Relaxed crystal structures

NiRuSb6 (C2/m), relaxed in r2SCAN:
{"group": "C2/m", "cell": {"a": 12.961, "b": 9.25, "c": 9.218, "beta": 134.66}, "sites": [["Ni", "4e", 0.25, 0.25, 0], ["Ru", "4f", 0.25, 0.25, 0.5], ["Sb", "4i", 0.1551, 0, 0.3208], ["Sb", "4i", 0.1571, 0, 0.9971], ["Sb", "8j", 0.0026, 0.338, 0.6589], ["Sb", "8j", 0.1626, 0.3439, 0.1613]]}

Cs2NiSb2 (Pmma), relaxed in r2SCAN:
{"group": "Pmma", "cell": {"a": 6.587, "b": 7.706, "c": 8.152}, "sites": [["Cs", "2e", 0.25, 0, 0.6405], ["Cs", "2f", 0.25, 0.5, 0.8019], ["Ni", "2a", 0, 0, 0], ["Sb", "4k", 0.25, 0.181, 0.1636]]}

Cs2NiSb2 (Immm), relaxed in r2SCAN:
{"group": "Immm", "cell": {"a": 11.704, "b": 7.835, "c": 4.214}, "sites": [["Cs", "4f", 0.187, 0.5, 0], ["Ni", "2a", 0, 0, 0], ["Sb", "4h", 0, 0.1813, 0.5]]}
